Relaxed structures from a DFT study of Co(CO)3(NO) adsorbed on Al/Co-terminated CoAl(110)

They can include metastable forms and reference structures, such as a clean host or a free molecule. Learned potentials proposed many of the starting structures, and made any amorphous part.

A slab (Al32C3Co33NO4), relaxed in rev-vdW-DF2 with the first 32 atoms held:
73
Lattice="9.8332 0 0 -3.2777 9.2708 0 0 0 25" pbc="T T F"
Al 0 0 6
Co 2.458 0 6
Al 4.917 0 6
Co 7.375 0 6
Co -0.819 2.318 6
Al 1.639 2.318 6
Co 4.097 2.318 6
Al 6.555 2.318 6
Al -1.639 4.635 6
Co 0.819 4.635 6
Al 3.278 4.635 6
Co 5.736 4.635 6
Co -2.458 6.953 6
Al 0 6.953 6
Co 2.458 6.953 6
Al 4.917 6.953 6
Co 0.819 1.159 8.007
Al 3.278 1.159 8.007
Co 5.736 1.159 8.007
Al 8.194 1.159 8.007
Al 0 3.477 8.007
Co 2.458 3.477 8.007
Al 4.917 3.477 8.007
Co 7.375 3.477 8.007
Co -0.819 5.794 8.007
Al 1.639 5.794 8.007
Co 4.097 5.794 8.007
Al 6.555 5.794 8.007
Al -1.639 8.112 8.007
Co 0.819 8.112 8.007
Al 3.278 8.112 8.007
Co 5.736 8.112 8.007
Al 9.821 0.012 10.014
Co -0.81 2.32 10.012
Al 1.649 2.318 10.002
Co 4.083 2.305 10.049
Al 6.568 2.321 9.973
Co 0.817 4.611 10.018
Al 3.288 4.605 10.039
Co 5.734 4.633 9.995
Al -1.64 4.656 10.033
Co 2.469 6.945 9.994
Al 4.919 6.944 9.985
Co -2.452 6.974 10.018
Al 0.004 6.953 9.972
Al 1.658 9.244 10.024
Co 4.103 9.265 9.992
Co 2.459 0.003 10.06
Co 5.871 1.19 11.91
Co 7.342 3.45 11.919
Co 4.153 5.801 11.934
Co 5.662 8.058 11.916
Co 0.82 1.297 11.985
Al 1.747 5.715 12
Co -0.682 5.884 11.988
Co 0.834 7.925 11.992
Al 3.574 1.002 12.146
Al -0.109 3.55 12.129
Al 4.958 3.458 12.116
Al 6.593 5.778 12.126
Al 3.259 8.111 12.147
Al -1.836 8.233 12.142
Al 8.24 1.15 12.153
Co 2.489 3.413 12.251
N 2.153 1.558 13.142
O -0.607 7.431 13.128
C 2.601 4.038 14
Co 1.185 2.653 14.206
O 3.075 4.734 14.825
C -0.088 3.66 14.927
O -0.878 4.274 15.499
C 1.637 1.903 15.743
O 1.919 1.407 16.741

A slab (Al32C3Co33NO4), relaxed in rev-vdW-DF2 with the first 32 atoms held:
73
Lattice="9.8332 0 0 -3.2777 9.2708 0 0 0 25" pbc="T T F"
Al 0 0 6
Co 2.458 0 6
Al 4.917 0 6
Co 7.375 0 6
Co -0.819 2.318 6
Al 1.639 2.318 6
Co 4.097 2.318 6
Al 6.555 2.318 6
Al -1.639 4.635 6
Co 0.819 4.635 6
Al 3.278 4.635 6
Co 5.736 4.635 6
Co -2.458 6.953 6
Al 0 6.953 6
Co 2.458 6.953 6
Al 4.917 6.953 6
Co 0.819 1.159 8.007
Al 3.278 1.159 8.007
Co 5.736 1.159 8.007
Al 8.194 1.159 8.007
Al 0 3.477 8.007
Co 2.458 3.477 8.007
Al 4.917 3.477 8.007
Co 7.375 3.477 8.007
Co -0.819 5.794 8.007
Al 1.639 5.794 8.007
Co 4.097 5.794 8.007
Al 6.555 5.794 8.007
Al -1.639 8.112 8.007
Co 0.819 8.112 8.007
Al 3.278 8.112 8.007
Co 5.736 8.112 8.007
Al 4.926 0.001 9.986
Co 7.376 0.002 9.994
Co -0.812 2.335 10.049
Al 1.671 2.308 10.024
Co 4.109 2.31 9.994
Al 6.588 2.317 10.038
Al -1.636 4.626 10.002
Al 3.279 4.632 9.972
Co 5.758 4.646 10.018
Co 2.44 6.94 10.018
Al 4.897 6.947 10.033
Co 7.376 6.943 10.012
Al -0.015 6.96 10.015
Co -0.812 9.267 9.992
Al 6.557 9.258 9.974
Co 0.817 4.634 10.061
Co 0.836 1.021 11.91
Co 5.749 1.105 11.934
Co 0.845 8.199 11.916
Co 5.75 8.15 11.919
Al 5.027 3.401 12
Co 2.639 3.525 11.992
Co 4.058 5.634 11.988
Co -0.95 5.746 11.987
Al 8.228 1.124 12.114
Al 3.273 1.176 12.146
Al 0.247 3.249 12.146
Al 1.459 5.94 12.142
Al 6.45 5.871 12.129
Al 3.305 8.081 12.126
Co 7.445 3.466 12.248
Al -1.616 8.072 12.153
N -0.752 4.402 13.143
O 2.625 5.048 13.128
C 6.901 3.141 13.998
Co 7.72 4.941 14.206
O 6.411 2.451 14.819
C 6.338 5.795 14.924
O 5.49 6.329 15.493
C -1.26 4.771 15.747
O -0.706 4.669 16.747

A slab (Al32C3Co33NO4), relaxed in rev-vdW-DF2 with the first 32 atoms held:
73
Lattice="9.8332 0 0 -3.2777 9.2708 0 0 0 25" pbc="T T F"
Al 0 0 6
Co 2.458 0 6
Al 4.917 0 6
Co 7.375 0 6
Co -0.819 2.318 6
Al 1.639 2.318 6
Co 4.097 2.318 6
Al 6.555 2.318 6
Al -1.639 4.635 6
Co 0.819 4.635 6
Al 3.278 4.635 6
Co 5.736 4.635 6
Co -2.458 6.953 6
Al 0 6.953 6
Co 2.458 6.953 6
Al 4.917 6.953 6
Co 0.819 1.159 8.007
Al 3.278 1.159 8.007
Co 5.736 1.159 8.007
Al 8.194 1.159 8.007
Al 0 3.477 8.007
Co 2.458 3.477 8.007
Al 4.917 3.477 8.007
Co 7.375 3.477 8.007
Co -0.819 5.794 8.007
Al 1.639 5.794 8.007
Co 4.097 5.794 8.007
Al 6.555 5.794 8.007
Al -1.639 8.112 8.007
Co 0.819 8.112 8.007
Al 3.278 8.112 8.007
Co 5.736 8.112 8.007
Co 2.442 0.019 9.986
Co 7.366 0.015 10.02
Al 1.638 2.327 10.006
Co 4.1 2.312 9.99
Al 6.543 2.296 9.999
Al 3.278 4.646 9.995
Co 5.766 4.626 10.033
Al 8.191 4.628 10.043
Co 0.796 4.653 10.036
Al 4.919 6.949 9.989
Co 7.378 6.928 10.023
Al 0.009 6.963 9.984
Co 2.465 6.953 9.981
Al 1.641 9.262 10.003
Al 6.553 9.265 10.02
Co -0.808 2.313 10.073
Co 2.48 3.491 11.909
Co 4.111 5.821 11.925
Co 0.811 8.11 11.896
Co 5.728 8.056 11.907
Co 5.711 1.117 12.01
Al 3.286 1.158 12.03
Co -0.671 5.848 11.998
Al -1.64 8.125 12.016
Co 0.852 1.17 12.122
Co 7.142 3.333 12.056
Al 0.115 3.476 12.117
Al 4.808 3.545 12.089
Al 1.725 5.808 12.147
Al 3.278 8.083 12.105
Al 8.253 1.054 12.151
Al 6.497 5.813 12.251
N -1.436 4.355 13.043
C 6.692 2.039 13.549
O -1.883 5.642 13.529
C 1.226 0.954 13.815
O 5.667 1.522 14.028
Co 8.283 2.737 13.962
O 1.496 0.8 14.933
C 8.723 2.233 15.593
O 8.927 1.905 16.68

A slab (Al32C3Co33NO4), relaxed in rev-vdW-DF2 with the first 32 atoms held:
73
Lattice="9.8332 0 0 -3.2777 9.2708 0 0 0 25" pbc="T T F"
Al 0 0 6
Co 2.458 0 6
Al 4.917 0 6
Co 7.375 0 6
Co -0.819 2.318 6
Al 1.639 2.318 6
Co 4.097 2.318 6
Al 6.555 2.318 6
Al -1.639 4.635 6
Co 0.819 4.635 6
Al 3.278 4.635 6
Co 5.736 4.635 6
Co -2.458 6.953 6
Al 0 6.953 6
Co 2.458 6.953 6
Al 4.917 6.953 6
Co 0.819 1.159 8.007
Al 3.278 1.159 8.007
Co 5.736 1.159 8.007
Al 8.194 1.159 8.007
Al 0 3.477 8.007
Co 2.458 3.477 8.007
Al 4.917 3.477 8.007
Co 7.375 3.477 8.007
Co -0.819 5.794 8.007
Al 1.639 5.794 8.007
Co 4.097 5.794 8.007
Al 6.555 5.794 8.007
Al -1.639 8.112 8.007
Co 0.819 8.112 8.007
Al 3.278 8.112 8.007
Co 5.736 8.112 8.007
Co 2.459 0 9.984
Al 4.917 0.001 10.002
Co 7.372 0.002 9.988
Al 9.832 -0.001 10.004
Al 1.637 2.313 9.986
Co 4.106 2.319 10.01
Al 6.55 2.313 10.017
Co 8.999 2.331 10.006
Al -1.64 4.637 10.015
Al 3.277 4.636 10.012
Co 5.745 4.62 10.04
Co -2.441 6.934 10.018
Al 0.005 6.96 10.019
Co 2.449 6.951 10.011
Al 4.918 6.959 9.986
Co 0.81 4.654 10.052
Co 5.736 1.132 11.921
Co 0.823 1.167 11.917
Co 2.426 3.441 11.898
Co 4.136 5.83 11.895
Co 0.825 8.14 11.916
Co 5.729 8.1 11.917
Co 7.362 3.419 12.024
Al 8.218 1.113 12.104
Al 3.264 1.152 12.127
Al 0 3.418 12.11
Al 6.547 5.828 12.139
Co -0.804 5.877 12.055
Al 3.292 8.117 12.132
Al -1.67 8.173 12.095
Al 4.817 3.495 12.223
Al 1.758 5.774 12.247
N -0.177 5.582 13.649
C 6.634 3.61 13.659
O 1.019 5.726 14.092
O 5.53 3.34 14.162
Co 8.144 4.658 14.158
C 7.178 5.739 15.202
C -0.98 3.518 15.323
O 6.615 6.389 15.966
O -0.576 2.793 16.118

A slab (Al32C3Co33NO4), relaxed in rev-vdW-DF2 with the first 32 atoms held:
73
Lattice="9.8332 0 0 -3.2777 9.2708 0 0 0 25" pbc="T T F"
Al 0 0 6
Co 2.458 0 6
Al 4.917 0 6
Co 7.375 0 6
Co -0.819 2.318 6
Al 1.639 2.318 6
Co 4.097 2.318 6
Al 6.555 2.318 6
Al -1.639 4.635 6
Co 0.819 4.635 6
Al 3.278 4.635 6
Co 5.736 4.635 6
Co -2.458 6.953 6
Al 0 6.953 6
Co 2.458 6.953 6
Al 4.917 6.953 6
Co 0.819 1.159 8.007
Al 3.278 1.159 8.007
Co 5.736 1.159 8.007
Al 8.194 1.159 8.007
Al 0 3.477 8.007
Co 2.458 3.477 8.007
Al 4.917 3.477 8.007
Co 7.375 3.477 8.007
Co -0.819 5.794 8.007
Al 1.639 5.794 8.007
Co 4.097 5.794 8.007
Al 6.555 5.794 8.007
Al -1.639 8.112 8.007
Co 0.819 8.112 8.007
Al 3.278 8.112 8.007
Co 5.736 8.112 8.007
Al 0.02 0.048 9.967
Co 2.446 0.009 10.029
Co -0.809 2.313 10.026
Al 1.639 2.322 10.03
Co 4.091 2.316 9.995
Al 6.558 2.311 10.004
Al -1.641 4.647 10.009
Co 0.821 4.634 9.999
Al 3.275 4.625 10.003
Co 5.738 4.64 10.017
Co 2.472 6.941 10.03
Al 4.896 6.92 9.957
Al -0.007 6.953 10.012
Co 7.35 6.972 10.03
Al 1.646 9.264 10.013
Co 4.108 9.251 10.043
Co 5.796 8.075 11.796
Co 5.743 1.159 11.929
Co 2.468 3.489 11.931
Co 7.365 3.489 11.914
Co -0.833 5.806 11.942
Co 4.081 5.818 11.941
Co 0.811 8.108 11.93
Al 3.315 1.139 12.101
Co 0.852 1.202 12.113
Al -0.028 3.514 12.099
Al 4.933 3.46 12.101
Al 1.62 5.811 12.133
Al 8.17 1.199 12.178
Al -1.62 8.094 12.214
Al 6.602 5.732 12.314
Al 3.221 8.173 12.309
N 4.881 7.756 13.355
O 5.16 6.323 13.529
C 1.067 1.34 13.912
Co 6.221 9.089 13.939
O 1.579 1.871 14.835
C 8.445 0.735 15.031
C -2.646 8.127 15.1
O 7.805 1.272 15.825
O -2.098 7.557 15.937
